Relaxed surfaces of Cu3B7O12 (F-43c)

Miller indices refer to the conventional cell with roughly a = 12.2 Å. A slab's termination, or an adsorbate's site, needn't be the most stable one. Unless it was free, the lattice is the bulk crystal's, which may come from another functional.

A (110) slab (42 B, 18 Cu and 72 O atoms), relaxed in r2SCAN+U with the first 72 atoms held:
132
Lattice="8.7227 0 0 0 12.3357 0 0 0 29.4938" pbc="T T F"
O 3.756 3.924 11.431
O 4.966 10.092 11.431
O 2.554 1.167 11.752
O 6.168 7.335 11.752
B 4.361 4.935 12.129
B 4.361 11.103 12.129
O 5.728 5.001 12.193
O 2.995 11.169 12.193
O 7.961 5.856 12.335
O 0.761 12.024 12.335
B 2.181 0 12.566
B 6.542 0 12.566
Cu 2.181 3.084 12.566
Cu 6.542 3.084 12.566
B 2.181 6.168 12.566
B 6.542 6.168 12.566
Cu 2.181 9.252 12.566
Cu 6.542 9.252 12.566
O 3.6 5.856 12.798
O 5.123 12.024 12.798
O 1.366 5.001 12.94
O 7.356 11.169 12.94
B 0 4.935 13.004
B 0 11.103 13.004
O 6.915 1.167 13.381
O 1.807 7.335 13.381
O 8.118 3.924 13.701
O 0.605 10.092 13.701
O 2.412 0.312 13.985
O 6.311 6.48 13.985
O 1.046 2.244 14.142
O 7.677 8.412 14.142
Cu 4.361 0 14.747
B 1.743 1.232 14.747
B 6.98 1.232 14.747
B 0 3.084 14.747
Cu 4.361 6.168 14.747
B 1.743 7.4 14.747
B 6.98 7.4 14.747
B 0 9.252 14.747
O 7.677 2.244 15.352
O 1.046 8.412 15.352
O 6.311 0.312 15.508
O 2.412 6.48 15.508
O 0.605 3.924 15.793
O 8.118 10.092 15.793
O 1.807 1.167 16.113
O 6.915 7.335 16.113
B 0 4.935 16.49
B 0 11.103 16.49
O 7.356 5.001 16.554
O 1.366 11.169 16.554
O 5.123 5.856 16.696
O 3.6 12.024 16.696
B 2.181 0 16.928
B 6.542 0 16.928
Cu 2.181 3.084 16.928
Cu 6.542 3.084 16.928
B 2.181 6.168 16.928
B 6.542 6.168 16.928
Cu 2.181 9.252 16.928
Cu 6.542 9.252 16.928
O 0.761 5.856 17.159
O 7.961 12.024 17.159
O 2.995 5.001 17.301
O 5.728 11.169 17.301
B 4.361 4.935 17.365
B 4.361 11.103 17.365
O 6.168 1.167 17.742
O 2.554 7.335 17.742
O 4.966 3.924 18.062
O 3.756 10.092 18.062
O 1.352 11.5 7.616
O 8.596 9.692 7.707
B 0.091 10.985 7.881
O 3.587 12.065 8.079
Cu 1.3 8.527 8.296
O 5.702 11.024 8.28
O 7.901 11.945 8.357
B 2.262 12.103 8.387
Cu 7.644 8.313 8.531
B 6.54 12.041 8.514
B 4.342 11.025 8.584
O 6.07 0.932 9.004
O 2.479 7.342 9.013
O 3.751 10.129 9.375
O 1.847 0.416 9.573
O 7.118 6.86 9.59
O 3.377 2.217 9.844
O 5.367 8.405 9.787
B 6.106 1.214 10.316
Cu 0.15 6.661 10.321
B 2.597 7.437 10.329
Cu 8.695 0.039 10.427
B 2.593 1.245 10.384
B 6.205 7.507 10.376
B 4.342 9.218 10.367
B 4.246 2.872 10.672
O 5.517 2.38 10.838
O 3.297 8.42 11.02
O 6.774 0.361 11.151
O 1.943 6.474 11.151
O 1.949 0.361 18.343
O 6.779 6.474 18.342
O 5.426 8.42 18.473
O 3.205 2.38 18.656
B 4.476 2.872 18.821
Cu 0.028 0.039 19.067
B 6.129 1.245 19.11
B 2.517 7.507 19.118
B 4.381 9.218 19.127
B 2.616 1.214 19.178
Cu 8.573 6.661 19.173
B 6.126 7.437 19.165
O 5.345 2.217 19.65
O 3.356 8.405 19.707
O 6.876 0.416 19.921
O 1.605 6.86 19.903
O 4.971 10.129 20.119
O 2.652 0.932 20.49
O 6.243 7.342 20.481
B 4.38 11.025 20.91
Cu 1.079 8.313 20.963
B 2.183 12.041 20.98
O 0.822 11.945 21.136
B 6.461 12.103 21.107
Cu 7.423 8.527 21.198
O 3.02 11.024 21.214
O 5.136 12.065 21.415
B 8.632 10.985 21.613
O 0.127 9.692 21.787
O 7.371 11.5 21.878

A (100) slab (28 B, 12 Cu and 48 O atoms), relaxed in r2SCAN+U with the first 32 atoms held:
88
Lattice="8.7227 0 0 0 8.7227 0 0 0 26.4757" pbc="T T F"
Cu 4.361 0 10.994
B 2.181 2.181 10.994
B 6.542 2.181 10.994
Cu 0 4.361 10.994
B 2.181 6.542 10.994
B 6.542 6.542 10.994
O 5.123 1.949 11.306
O 0.761 2.412 11.306
O 7.961 6.311 11.306
O 3.6 6.773 11.306
B 0 1.743 12.226
O 7.356 1.807 12.161
O 2.995 2.554 12.161
B 4.361 2.618 12.226
B 4.361 6.104 12.226
O 5.728 6.168 12.161
O 1.366 6.915 12.161
B 0 6.98 12.226
O 0.605 1.046 13.238
O 4.966 3.316 13.238
O 3.756 5.407 13.238
O 8.118 7.677 13.238
B 0 0 14.078
Cu 2.181 2.181 14.078
Cu 6.542 2.181 14.078
B 4.361 4.361 14.078
Cu 2.181 6.542 14.078
Cu 6.542 6.542 14.078
O 7.677 0.605 14.918
O 3.316 3.756 14.918
O 5.407 4.966 14.918
O 1.046 8.118 14.918
O 8.222 1.569 7.304
O 4.862 5.93 7.304
Cu 6.888 2.775 7.812
Cu 6.196 7.136 7.812
B 8.506 0.57 8.137
B 4.578 4.931 8.137
O 5.516 3.927 8.585
O 7.568 8.289 8.585
O 1.02 0.561 8.746
Cu 0.609 2.882 8.65
O 3.341 4.922 8.746
Cu 3.752 7.243 8.65
B 6.899 0.046 9.741
B 6.185 4.407 9.741
O 6.905 1.389 9.84
O 2.467 2.98 9.776
B 2.606 4.342 9.754
O 6.179 5.751 9.84
O 1.894 7.341 9.776
B 1.755 8.703 9.754
O 2.393 0.758 10.673
O 6.758 3.605 10.662
O 1.968 5.119 10.673
O 6.326 7.966 10.662
B 1.801 0.02 15.899
O 1.921 1.38 15.921
O 6.282 2.981 15.921
B 6.162 4.341 15.899
B 2.561 4.382 15.899
O 2.44 5.741 15.921
O 6.802 7.342 15.921
B 6.922 8.702 15.899
O 6.207 0.745 16.772
O 1.846 3.615 16.772
O 6.877 5.107 16.772
O 2.516 7.977 16.772
B 6.589 2.131 17.166
B 2.228 2.229 17.167
B 6.495 6.493 17.166
B 2.134 6.591 17.167
Cu 4.362 0 17.317
Cu 0 4.361 17.317
O 3.636 2.093 17.484
O 7.997 2.268 17.484
O 0.725 6.454 17.484
O 5.087 6.629 17.484
O 0 0 17.78
O 4.361 4.361 17.78
B 0.204 1.347 17.89
B 4.565 3.014 17.89
B 4.157 5.708 17.89
B 8.519 7.375 17.89
O 1.43 1.796 18.251
O 5.792 2.565 18.251
O 2.931 6.157 18.251
O 7.292 6.926 18.251

A (111) slab (28 B, 12 Cu and 48 O atoms), relaxed in r2SCAN+U with the first 35 atoms held:
88
Lattice="8.7227 0 0 -4.3613 7.554 0 0 0 27.0542" pbc="T T F"
O 4.966 1.29 11.009
B 4.361 2.518 10.994
O 2.995 2.608 11.009
O 5.123 3.656 11.009
O -1.366 3.04 11.619
O 2.412 4.851 11.619
O -1.046 7.217 11.619
B 0 3.023 11.709
B -1.743 6.042 11.709
B 1.743 6.042 11.709
Cu 2.181 1.259 12.42
Cu 6.542 1.259 12.42
Cu 4.361 5.036 12.42
O 0.605 2.6 12.862
O -2.412 5.73 12.862
O 1.807 6.778 12.862
O 1.807 0.164 14.192
O 7.677 1.483 14.192
B 0 2.518 14.201
O 3.6 5.907 14.192
B -2.181 6.295 14.201
B 2.181 6.295 14.201
O -0.605 3.808 14.57
B 0 5.036 14.555
O 1.366 5.126 14.57
O -0.761 6.174 14.57
O 1.046 2.181 15.18
O -2.995 5.558 15.18
O 1.949 7.369 15.18
B 1.743 1.006 15.27
B 6.98 1.006 15.27
B 4.361 5.541 15.27
Cu 4.361 0 15.981
Cu -2.181 3.777 15.981
Cu 2.181 3.777 15.981
O 3.551 0.986 7.153
O 6.093 2.582 7.153
O 3.439 3.986 7.153
B 0 0 7.272
O 1.356 0.161 7.251
O 7.905 1.093 7.251
O 3.823 6.3 7.251
B 2.221 1.203 7.436
B 6.57 1.322 7.436
B 4.293 5.029 7.436
O 5.731 0.364 7.933
O 1.811 2.409 7.933
O 5.542 4.781 7.933
B 4.35 0.458 8.125
B 6.151 3.538 8.125
B 2.583 3.558 8.125
Cu -0.045 3.678 8.467
Cu 1.199 5.676 8.467
Cu -1.154 5.754 8.467
O 3.757 0.142 9.317
O 6.721 3.183 9.317
O 2.605 4.229 9.317
O 0.764 3.391 10.634
O -1.807 5.197 10.634
O 1.043 6.521 10.634
B -2.182 3.787 10.657
B 2.173 3.771 10.657
B 0.009 7.551 10.657
O 2.396 0.697 16.43
O 6.921 1.727 16.43
O 3.767 5.13 16.43
O 5.103 0.874 17.731
O 2.567 2.698 17.731
O 5.414 3.982 17.731
B 6.515 1.218 17.765
B 2.159 1.302 17.765
B 4.41 5.033 17.765
B 0 0 18.135
O 7.348 0.047 18.137
O 0.728 1.167 18.137
O 5.008 6.34 18.137
B 4.323 0.258 18.689
O 2.956 0.575 18.747
O 6.747 2.273 18.747
B 6.337 3.615 18.689
B 2.423 3.681 18.689
O 3.381 4.706 18.747
Cu -0.141 2.837 19.186
Cu 1.975 6.013 19.186
Cu -1.833 6.258 19.186
O 1.373 3.873 19.492
O -1.694 4.428 19.492
O 0.32 6.807 19.492
